Relaxed structures: P6222 NbSi2(10-11) on P63/mmc Ru(0001)

2 cells of NbSi2(10-11) on 12 of Ru(0001), with [11-2-3] along [11-20]; the film is strained by +2.4% and −0.5% in the plane and −0.2% along its normal. The learned potential PET-MAD placed the film on the substrate, for up to three pairs of terminations. DFT then relaxed up to 6 Å on each side of the interface, with the rest of the substrate held and the rest of the film rigid, and the same atoms of each slab alone.

The interface (24 Nb, 72 Ru and 48 Si atoms), relaxed in r2SCAN+rVV10:
144
Lattice="-8.0975 0 0 2.6992 -9.3502 0 0 0 38.4" pbc="T T F"
Ru -5.397 -7.793 6.519
Ru -2.698 -7.793 6.519
Ru 0.001 -7.793 6.519
Ru -4.048 -5.455 6.519
Ru -1.349 -5.455 6.519
Ru 1.35 -5.455 6.519
Ru -5.397 -3.118 6.519
Ru -2.698 -3.118 6.519
Ru 0.001 -3.118 6.519
Ru -6.747 -0.78 6.519
Ru -4.048 -0.78 6.519
Ru -1.349 -0.78 6.519
Ru -4.049 -8.571 8.571
Ru -1.349 -8.571 8.571
Ru 1.35 -8.571 8.571
Ru -5.398 -6.233 8.571
Ru -2.699 -6.233 8.571
Ru 0 -6.233 8.571
Ru -6.748 -3.896 8.571
Ru -4.049 -3.896 8.571
Ru -1.349 -3.896 8.571
Ru -5.398 -1.558 8.571
Ru -2.699 -1.558 8.571
Ru 0 -1.558 8.571
Ru -5.399 -7.793 10.723
Ru -2.7 -7.793 10.723
Ru -0.001 -7.793 10.723
Ru -4.049 -5.455 10.723
Ru -1.35 -5.455 10.723
Ru 1.349 -5.455 10.723
Ru -5.399 -3.118 10.723
Ru -2.7 -3.118 10.723
Ru -0.001 -3.118 10.723
Ru -6.749 -0.78 10.723
Ru -4.049 -0.78 10.723
Ru -1.35 -0.78 10.723
Ru -4.052 -8.589 12.897
Ru -1.345 -8.578 12.888
Ru 1.362 -8.582 12.887
Ru -5.418 -6.25 12.867
Ru -2.703 -6.252 12.851
Ru 0.01 -6.251 12.86
Ru -6.754 -3.911 12.877
Ru -4.061 -3.899 12.861
Ru -1.351 -3.906 12.867
Ru -5.408 -1.564 12.876
Ru 0.008 -1.563 12.88
Ru -2.694 -1.549 12.865
Ru -4.081 -5.472 14.913
Ru -1.343 -5.494 14.923
Ru -2.717 -3.102 14.941
Ru -5.372 -7.782 15.032
Ru -2.714 -7.819 14.99
Ru 0.019 -7.789 15.015
Ru 1.321 -5.46 15.012
Ru -5.438 -3.128 14.993
Ru -0.002 -3.117 15.01
Ru -6.753 -0.771 15.033
Ru -4.054 -0.798 14.973
Ru -1.333 -0.79 14.986
Ru -2.729 -6.169 16.966
Ru -1.449 -3.967 16.955
Ru -4.075 -3.946 16.984
Ru -1.344 -8.627 17.061
Ru 1.42 -8.626 17.101
Ru -0.042 -6.168 17.137
Ru -5.406 -6.138 17.125
Ru -5.377 -1.572 17.115
Ru -2.658 -1.513 17.083
Ru -0.015 -1.52 17.146
Ru -6.806 -3.923 17.163
Ru -4.035 -8.64 17.34
Si -2.329 -7.407 18.873
Si -3.658 -2.704 18.893
Si -5.302 -7.308 19.126
Si -6.658 -2.392 19.084
Nb 0.224 -7.937 19.23
Nb -1.015 -3.224 19.231
Nb -3.596 -5.237 19.656
Nb -4.937 -0.532 19.707
Nb 1.343 -4.996 20.135
Nb 0.018 -0.327 20.192
Si -1.112 -5.773 20.252
Si -2.433 -1.11 20.272
Si -3.654 -7.814 20.879
Si -5.019 -3.156 20.859
Si -2.538 -3.575 21.421
Si -1.181 -8.222 21.463
Si 1.286 -7.449 21.494
Si -0.046 -2.767 21.51
Si -5.063 -5.689 22.057
Si -6.403 -1.005 22.088
Si -0.03 -5.439 22.548
Nb -2.549 -6.174 22.601
Nb -3.894 -1.507 22.595
Si -1.385 -0.759 22.584
Nb -5.049 -8.247 23.219
Nb -6.389 -3.573 23.21
Si -2.567 -8.803 23.798
Nb -0.096 -7.947 23.788
Si -3.915 -4.136 23.795
Nb -1.447 -3.276 23.776
Si 1.712 -6.108 24.307
Si 0.363 -1.433 24.307
Si -3.951 -6.563 24.904
Si -5.301 -1.888 24.904
Si -1.515 -5.783 24.961
Si -2.864 -1.108 24.961
Si 1.622 -8.693 25.582
Si 0.273 -4.018 25.582
Nb -3.979 -9.182 26.097
Si -1.474 -8.447 26.078
Nb -5.329 -4.507 26.097
Si -2.823 -3.772 26.078
Nb 0.271 -6.563 26.689
Nb -1.078 -1.888 26.689
Si -5.348 -7.133 27.25
Si -6.697 -2.458 27.25
Nb -2.867 -6.27 27.266
Nb -4.216 -1.595 27.266
Si 0.257 -9.123 27.814
Si -1.092 -4.448 27.814
Si 1.368 -4.861 28.369
Si 0.018 -0.186 28.369
Si -2.958 -8.779 28.478
Si -4.308 -4.104 28.478
Si -1.218 -7.042 29.133
Si -2.567 -2.367 29.133
Nb 1.343 -7.478 29.492
Si -4.289 -6.697 29.528
Nb -0.006 -2.803 29.492
Si -5.639 -2.022 29.528
Nb -2.51 -4.855 30.229
Nb -3.859 -0.179 30.229
Si -0.006 -5.472 30.503
Si -1.356 -0.797 30.503
Nb -4.379 -9.259 30.737
Nb -5.728 -4.584 30.737
Si -2.734 -7.347 31.312
Si -4.083 -2.672 31.312
Si -5.37 -7.008 31.835
Si -6.719 -2.333 31.835
Si 0.808 -8.466 31.956
Si -0.541 -3.791 31.956

The strained slab of P6222 NbSi2(10-11) alone (24 Nb and 48 Si atoms), relaxed in r2SCAN+rVV10:
72
Lattice="-8.0975 0 0 2.6992 -9.3502 0 0 0 26.88" pbc="T T F"
Si -2.295 -7.419 6.855
Si -3.645 -2.744 6.855
Nb 0.251 -7.904 7.318
Nb -1.098 -3.229 7.318
Si -5.435 -7.026 7.361
Si -6.785 -2.351 7.361
Nb -3.598 -5.236 7.908
Nb -4.947 -0.561 7.908
Si -1.101 -5.807 8.244
Si -2.45 -1.132 8.244
Nb 1.319 -4.927 8.424
Nb -0.03 -0.252 8.424
Si -3.621 -7.808 8.878
Si -4.971 -3.133 8.878
Si -1.165 -8.209 9.532
Si -2.515 -3.534 9.532
Si 1.247 -7.438 9.626
Si -0.103 -2.763 9.626
Si -5.072 -5.683 10.211
Si -6.421 -1.008 10.211
Nb -2.566 -6.168 10.675
Si -0.056 -5.443 10.685
Nb -3.916 -1.493 10.675
Si -1.406 -0.768 10.685
Nb -5.055 -8.248 11.328
Nb -6.405 -3.572 11.328
Si -2.576 -8.8 11.909
Nb -0.111 -7.952 11.896
Si -3.926 -4.125 11.909
Nb -1.46 -3.277 11.896
Si 1.698 -6.108 12.423
Si 0.348 -1.433 12.423
Si -3.966 -6.563 13.019
Si -5.315 -1.888 13.019
Si -1.529 -5.783 13.076
Si -2.879 -1.108 13.076
Si 1.608 -8.693 13.697
Si 0.258 -4.018 13.697
Nb -3.994 -9.182 14.213
Si -1.488 -8.447 14.194
Nb -5.343 -4.507 14.213
Si -2.838 -3.772 14.194
Nb 0.257 -6.563 14.804
Nb -1.093 -1.888 14.804
Si -5.362 -7.133 15.365
Nb -2.881 -6.27 15.381
Si -6.712 -2.458 15.365
Nb -4.231 -1.595 15.381
Si 0.243 -9.123 15.93
Si -1.107 -4.448 15.93
Si 1.354 -4.861 16.484
Si 0.004 -0.185 16.484
Si -2.973 -8.779 16.593
Si -4.322 -4.104 16.593
Si -1.232 -7.042 17.248
Si -2.582 -2.366 17.248
Nb 1.329 -7.478 17.607
Si -4.303 -6.697 17.644
Nb -0.021 -2.803 17.607
Si -5.653 -2.022 17.644
Nb -2.524 -4.854 18.344
Nb -3.874 -0.179 18.344
Si -0.021 -5.472 18.618
Si -1.37 -0.796 18.618
Nb -4.393 -9.259 18.852
Nb -5.743 -4.584 18.852
Si -2.748 -7.347 19.428
Si -4.098 -2.671 19.428
Si -5.384 -7.008 19.95
Si -6.734 -2.333 19.95
Si 0.794 -8.466 20.072
Si -0.556 -3.791 20.072

The interface (24 Nb, 72 Ru and 48 Si atoms), relaxed in r2SCAN+rVV10:
144
Lattice="-8.0975 0 0 2.6992 -9.3502 0 0 0 38.4" pbc="T T F"
Ru -5.397 -7.793 6.505
Ru -2.698 -7.793 6.505
Ru 0.001 -7.793 6.505
Ru -4.048 -5.455 6.505
Ru -1.349 -5.455 6.505
Ru 1.35 -5.455 6.505
Ru -5.397 -3.118 6.505
Ru -2.698 -3.118 6.505
Ru 0.001 -3.118 6.505
Ru -6.747 -0.78 6.505
Ru -4.048 -0.78 6.505
Ru -1.349 -0.78 6.505
Ru -4.049 -8.571 8.558
Ru -1.349 -8.571 8.558
Ru 1.35 -8.571 8.558
Ru -5.398 -6.233 8.558
Ru -2.699 -6.233 8.558
Ru 0 -6.233 8.558
Ru -6.748 -3.896 8.558
Ru -4.049 -3.896 8.558
Ru -1.349 -3.896 8.558
Ru -5.398 -1.558 8.558
Ru -2.699 -1.558 8.558
Ru 0 -1.558 8.558
Ru -5.399 -7.793 10.709
Ru -2.7 -7.793 10.709
Ru -0.001 -7.793 10.709
Ru -4.049 -5.455 10.709
Ru -1.35 -5.455 10.709
Ru 1.349 -5.455 10.709
Ru -5.399 -3.118 10.709
Ru -2.7 -3.118 10.709
Ru -0.001 -3.118 10.709
Ru -6.749 -0.78 10.709
Ru -4.049 -0.78 10.709
Ru -1.35 -0.78 10.709
Ru -1.346 -8.578 12.847
Ru -5.418 -1.582 12.841
Ru -4.054 -8.588 12.852
Ru 1.376 -8.585 12.861
Ru -5.414 -6.259 12.869
Ru -2.708 -6.237 12.853
Ru 0.002 -6.245 12.852
Ru -6.747 -3.904 12.875
Ru -4.058 -3.905 12.863
Ru -1.343 -3.902 12.866
Ru -2.675 -1.58 12.857
Ru 0.027 -1.572 12.879
Ru -2.733 -7.806 14.931
Ru 0.036 -7.811 14.919
Ru -4.131 -5.442 14.946
Ru -4.075 -0.83 14.89
Ru 1.324 -5.468 15.013
Ru -1.356 -5.444 14.967
Ru -2.703 -3.169 14.98
Ru -5.399 -3.137 14.998
Ru 0.015 -3.121 15.011
Ru -1.282 -0.772 14.951
Ru -5.38 -7.824 15.054
Ru -6.707 -0.765 15.059
Ru -1.284 -8.653 16.881
Ru -2.783 -6.143 16.926
Ru -2.67 -1.481 16.915
Ru -0.121 -6.309 17.05
Ru 1.323 -8.559 17.127
Ru -6.769 -3.883 17.128
Ru -5.314 -1.587 17.126
Ru -5.508 -6.275 17.168
Ru -4.159 -3.996 17.21
Ru -1.328 -3.905 17.153
Ru 0.091 -1.597 17.151
Ru -4.028 -8.566 17.272
Si -2.131 -7.5 18.623
Si -2.886 -2.768 18.706
Si 0.543 -5.258 18.974
Si -1.117 -0.749 18.976
Si -6.265 -0.915 19.234
Si -4.654 -5.705 19.331
Nb -3.628 -0.311 19.431
Nb -2.191 -5.048 19.48
Nb 1.647 -7.552 19.89
Nb 0.189 -2.893 19.92
Nb -4.655 -3.163 20.541
Nb -3.388 -7.893 20.675
Si -0.807 -7.036 20.666
Si -2.187 -2.224 20.83
Si -6.424 -5.006 21.096
Si -7.864 -0.346 21.082
Si 0.509 -9.185 21.712
Si -0.799 -4.591 21.713
Si -3.279 -5.356 21.787
Si -4.66 -0.698 21.759
Si -5.059 -7.085 22.415
Si -6.395 -2.449 22.354
Si -1.951 -7.366 22.913
Nb 0.563 -6.601 22.908
Si -3.324 -2.699 22.928
Nb -0.785 -1.922 22.922
Nb -3.707 -9.237 23.494
Nb -5.05 -4.555 23.508
Si 1.921 -8.67 24.104
Nb -1.901 -4.847 24.081
Si 0.571 -3.995 24.104
Nb -3.25 -0.172 24.081
Si -3.708 -6.689 24.616
Si -5.057 -2.014 24.616
Si -6.141 -6.234 25.213
Si -7.491 -1.559 25.213
Si -0.48 -7.014 25.27
Si -1.83 -2.339 25.27
Si -2.268 -8.779 25.891
Si -3.618 -4.104 25.891
Si 0.828 -9.025 26.388
Nb -4.764 -8.291 26.407
Si -0.522 -4.35 26.388
Nb -6.113 -3.616 26.407
Nb -2.263 -6.232 26.988
Nb -3.613 -1.557 26.988
Si -4.716 -5.659 27.544
Si -6.066 -0.984 27.544
Nb 0.859 -6.522 27.568
Nb -0.491 -1.847 27.568
Si -0.908 -8.383 28.145
Si -2.257 -3.708 28.145
Si -3.348 -7.915 28.694
Si -4.698 -3.24 28.694
Si 2.299 -8.693 28.755
Si 0.95 -4.018 28.755
Si -0.841 -5.795 29.466
Si -2.191 -1.12 29.466
Si -5.84 -6.04 29.676
Si -7.189 -1.365 29.676
Nb -3.367 -5.337 29.881
Nb -4.716 -0.662 29.881
Nb 0.573 -7.898 30.503
Nb -0.777 -3.223 30.503
Nb -4.428 -8.211 30.993
Si -1.963 -7.527 30.959
Nb -5.778 -3.536 30.993
Si -3.313 -2.852 30.959
Si 0.432 -5.382 31.592
Si -0.917 -0.707 31.592
Si -5.35 -5.983 31.97
Si -6.699 -1.308 31.97

The strained slab of P6222 NbSi2(10-11) alone (24 Nb and 48 Si atoms), relaxed in r2SCAN+rVV10:
72
Lattice="-8.0975 0 0 2.6992 -9.3502 0 0 0 26.88" pbc="T T F"
Si -1.35 -7.224 6.659
Si -2.695 -2.549 6.659
Si 0.334 -5.45 7.174
Si -1.014 -0.773 7.174
Nb -2.262 -4.923 7.646
Nb -3.612 -0.248 7.646
Si -4.698 -5.834 7.701
Si -6.048 -1.159 7.701
Nb 1.558 -7.608 8.216
Nb 0.207 -2.933 8.216
Nb -3.307 -7.909 8.761
Nb -4.656 -3.233 8.761
Si -0.864 -6.981 8.95
Si -2.215 -2.305 8.951
Si -6.471 -5.03 9.276
Si -7.821 -0.355 9.277
Si 0.501 -9.28 9.898
Si -0.848 -4.604 9.898
Si -3.284 -5.392 9.974
Si -4.634 -0.717 9.974
Si -5.046 -7.161 10.564
Si -6.395 -2.485 10.564
Si -1.98 -7.409 11.128
Nb 0.555 -6.632 11.104
Si -3.329 -2.734 11.128
Nb -0.794 -1.957 11.104
Nb -3.718 -9.274 11.7
Nb -5.067 -4.599 11.7
Si 1.907 -8.708 12.302
Nb -1.914 -4.885 12.28
Si 0.558 -4.033 12.302
Nb -3.264 -0.21 12.28
Si -3.721 -6.727 12.814
Si -5.071 -2.052 12.814
Si -6.155 -6.272 13.411
Si -7.504 -1.597 13.411
Si -0.494 -7.053 13.468
Si -1.843 -2.377 13.468
Si -2.281 -8.818 14.089
Si -3.631 -4.143 14.089
Si 0.814 -9.063 14.586
Nb -4.777 -8.329 14.605
Si -0.535 -4.388 14.586
Nb -6.127 -3.654 14.605
Nb -2.276 -6.27 15.186
Nb -3.626 -1.595 15.186
Si -4.73 -5.697 15.742
Si -6.079 -1.022 15.742
Nb 0.845 -6.561 15.766
Nb -0.504 -1.885 15.766
Si -0.921 -8.421 16.343
Si -2.271 -3.746 16.343
Si -3.361 -7.953 16.892
Si -4.711 -3.278 16.892
Si 2.286 -8.731 16.953
Si 0.936 -4.056 16.953
Si -0.855 -5.833 17.664
Si -2.204 -1.158 17.664
Si -5.853 -6.078 17.874
Si -7.202 -1.403 17.874
Nb -3.38 -5.375 18.079
Nb -4.729 -0.7 18.079
Nb 0.56 -7.936 18.702
Nb -0.79 -3.261 18.702
Nb -4.441 -8.249 19.191
Si -1.977 -7.565 19.157
Nb -5.791 -3.574 19.191
Si -3.326 -2.89 19.157
Si 0.419 -5.42 19.79
Si -0.931 -0.745 19.79
Si -5.363 -6.021 20.168
Si -6.713 -1.346 20.168

The interface (24 Nb, 72 Ru and 48 Si atoms), relaxed in r2SCAN+rVV10:
144
Lattice="-8.0975 0 0 2.6992 -9.3502 0 0 0 38.4" pbc="T T F"
Ru -5.397 -7.793 6.578
Ru -2.698 -7.793 6.578
Ru 0.001 -7.793 6.578
Ru -4.048 -5.455 6.578
Ru -1.349 -5.455 6.578
Ru 1.35 -5.455 6.578
Ru -5.397 -3.118 6.578
Ru -2.698 -3.118 6.578
Ru 0.001 -3.118 6.578
Ru -6.747 -0.78 6.578
Ru -4.048 -0.78 6.578
Ru -1.349 -0.78 6.578
Ru -4.049 -8.571 8.631
Ru -1.349 -8.571 8.631
Ru 1.35 -8.571 8.631
Ru -5.398 -6.233 8.631
Ru -2.699 -6.233 8.631
Ru 0 -6.233 8.631
Ru -6.748 -3.896 8.631
Ru -4.049 -3.896 8.631
Ru -1.349 -3.896 8.631
Ru -5.398 -1.558 8.631
Ru -2.699 -1.558 8.631
Ru 0 -1.558 8.631
Ru -5.399 -7.793 10.782
Ru -2.7 -7.793 10.782
Ru -0.001 -7.793 10.782
Ru -4.049 -5.455 10.782
Ru -1.35 -5.455 10.782
Ru 1.349 -5.455 10.782
Ru -5.399 -3.118 10.782
Ru -2.7 -3.118 10.782
Ru -0.001 -3.118 10.782
Ru -6.749 -0.78 10.782
Ru -4.049 -0.78 10.782
Ru -1.35 -0.78 10.782
Ru -4.045 -8.579 12.92
Ru -1.348 -8.572 12.925
Ru 1.356 -8.564 12.922
Ru -2.713 -6.237 12.945
Ru -6.735 -3.91 12.939
Ru -4.047 -3.912 12.928
Ru -1.344 -3.907 12.929
Ru -5.387 -1.583 12.922
Ru -2.692 -1.577 12.923
Ru 0.013 -1.57 12.916
Ru -5.396 -6.234 12.955
Ru 0 -6.239 12.952
Ru -2.698 -7.805 15.028
Ru -0.027 -7.804 15.04
Ru -2.7 -3.157 15.032
Ru 0.006 -3.121 15.006
Ru -6.723 -0.8 14.992
Ru -4.058 -0.78 15.012
Ru -1.322 -0.767 14.977
Ru -5.377 -7.766 15.053
Ru -1.379 -5.457 15.063
Ru 1.351 -5.476 15.1
Ru -4.081 -5.434 15.093
Ru -5.353 -3.124 15.079
Ru -2.635 -1.568 17.01
Ru -4.031 -8.609 17.073
Ru 1.355 -8.504 17.057
Ru -6.768 -3.81 17.141
Ru 0.035 -1.571 17.076
Ru -1.352 -8.492 17.236
Ru -2.84 -6.318 17.165
Ru -0.053 -6.278 17.159
Ru -1.317 -3.793 17.155
Ru -5.424 -1.53 17.156
Ru -5.443 -6.261 17.414
Ru -4.004 -3.886 17.426
Si -3.787 -0.906 18.83
Si -1.204 -0.633 18.847
Si -1.733 -5.331 18.864
Si 0.922 -5.139 18.971
Si -4.219 -7.775 19.241
Si -5.502 -3.055 19.17
Si -2.584 -3.095 19.334
Si -1.185 -8.007 19.715
Nb 1.333 -7.48 19.79
Nb 0.021 -2.773 19.768
Nb -4.21 -5.3 20.192
Nb -5.637 -0.646 20.433
Si -8.054 -0.087 20.993
Nb -0.928 -5.687 21.113
Nb -2.42 -0.992 21.05
Si -6.607 -4.675 21.175
Si -2.881 -7.403 21.422
Si -4.218 -2.821 21.433
Si -5.308 -6.962 22.058
Si -0.991 -3.149 22.13
Si -6.656 -2.313 22.106
Si 0.372 -7.848 22.171
Si -2.756 -4.861 22.737
Si -4.144 -0.195 22.775
Nb -3.913 -9.02 23.264
Nb -5.226 -4.362 23.301
Si -1.005 -0.456 23.307
Si 0.361 -5.126 23.367
Nb -1.415 -7.005 23.876
Nb -2.761 -2.333 23.871
Nb 1.739 -7.284 24.463
Si -3.887 -6.431 24.485
Nb 0.389 -2.609 24.463
Si -5.236 -1.756 24.485
Si -0.068 -9.126 24.998
Si -1.418 -4.45 24.998
Si -2.502 -8.671 25.595
Si -3.851 -3.996 25.595
Si -6.288 -4.776 25.651
Si -7.638 -0.101 25.651
Si 0.022 -6.541 26.273
Si -1.328 -1.866 26.273
Si -4.97 -6.79 26.751
Nb -2.474 -6.047 26.757
Si -6.319 -2.115 26.751
Nb -3.824 -1.372 26.757
Nb 1.376 -8.659 27.353
Nb 0.027 -3.984 27.353
Nb -3.581 -8.964 27.954
Si -1.106 -8.098 27.982
Nb -4.931 -4.289 27.954
Si -2.455 -3.423 27.982
Si 1.398 -6.13 28.485
Si 0.049 -1.455 28.485
Si -1.045 -5.656 29.049
Si -2.395 -0.981 29.049
Si -3.477 -6.464 29.102
Si -4.826 -1.789 29.102
Si -5.265 -8.217 29.858
Si -6.615 -3.542 29.858
Nb 0.317 -7.736 30.225
Nb -1.033 -3.061 30.225
Si -2.118 -8.481 30.411
Si -3.468 -3.805 30.411
Nb -5.243 -5.665 30.802
Nb -6.593 -0.99 30.802
Nb -2.143 -5.956 31.301
Si 0.322 -5.261 31.317
Nb -3.493 -1.281 31.301
Si -1.028 -0.586 31.317
Si -3.897 -7.791 31.875
Si -5.247 -3.116 31.875

The strained slab of P6222 NbSi2(10-11) alone (24 Nb and 48 Si atoms), relaxed in r2SCAN+rVV10:
72
Lattice="-8.0975 0 0 2.6992 -9.3502 0 0 0 26.88" pbc="T T F"
Si -1.72 -4.827 6.769
Si -3.623 -1.113 6.785
Si 0.662 -5.019 6.931
Si -1.248 -0.415 6.892
Si -4.221 -7.91 7.605
Si -5.507 -3.139 7.565
Si -2.684 -3.091 7.843
Nb 1.374 -7.321 8.037
Nb -0.023 -2.695 7.984
Si -0.987 -8.276 8.105
Nb -4.136 -5.296 8.551
Nb -5.533 -0.634 8.598
Si -8.039 -0.12 9.127
Nb -0.973 -5.668 9.204
Si -6.615 -4.758 9.229
Nb -2.383 -0.958 9.281
Si -2.826 -7.438 9.648
Si -4.206 -2.765 9.748
Si -5.261 -6.988 10.269
Si -0.985 -3.148 10.325
Si -6.659 -2.33 10.267
Si 0.407 -7.813 10.382
Si -2.745 -4.877 10.929
Si -4.112 -0.177 10.994
Nb -3.897 -9.032 11.483
Si 0.349 -5.111 11.489
Nb -5.241 -4.369 11.494
Si -0.983 -0.433 11.496
Nb -1.398 -6.985 12.088
Nb -2.746 -2.317 12.091
Nb 1.752 -7.275 12.669
Si -3.874 -6.422 12.692
Nb 0.402 -2.6 12.669
Si -5.224 -1.747 12.692
Si -0.055 -9.117 13.204
Si -1.405 -4.441 13.204
Si -2.489 -8.662 13.801
Si -3.839 -3.987 13.801
Si -6.275 -4.767 13.858
Si -7.625 -0.092 13.858
Si 0.035 -6.532 14.479
Si -1.315 -1.857 14.479
Si -4.957 -6.781 14.957
Nb -2.461 -6.038 14.963
Si -6.306 -2.106 14.957
Nb -3.811 -1.363 14.963
Nb 1.389 -8.65 15.559
Nb 0.04 -3.975 15.559
Nb -3.568 -8.956 16.16
Si -1.093 -8.089 16.189
Nb -4.918 -4.28 16.16
Si -2.443 -3.414 16.189
Si 1.411 -6.121 16.691
Si 0.061 -1.446 16.691
Si -3.464 -6.455 17.308
Si -1.032 -5.647 17.255
Si -4.814 -1.78 17.308
Si -2.382 -0.972 17.255
Si -5.253 -8.208 18.064
Si -6.602 -3.533 18.064
Nb 0.329 -7.727 18.431
Nb -1.02 -3.052 18.431
Si -2.105 -8.472 18.617
Si -3.455 -3.796 18.617
Nb -5.23 -5.656 19.008
Nb -6.58 -0.981 19.008
Nb -2.13 -5.947 19.507
Si 0.334 -5.252 19.523
Nb -3.48 -1.272 19.507
Si -1.015 -0.577 19.523
Si -3.884 -7.782 20.082
Si -5.234 -3.107 20.082
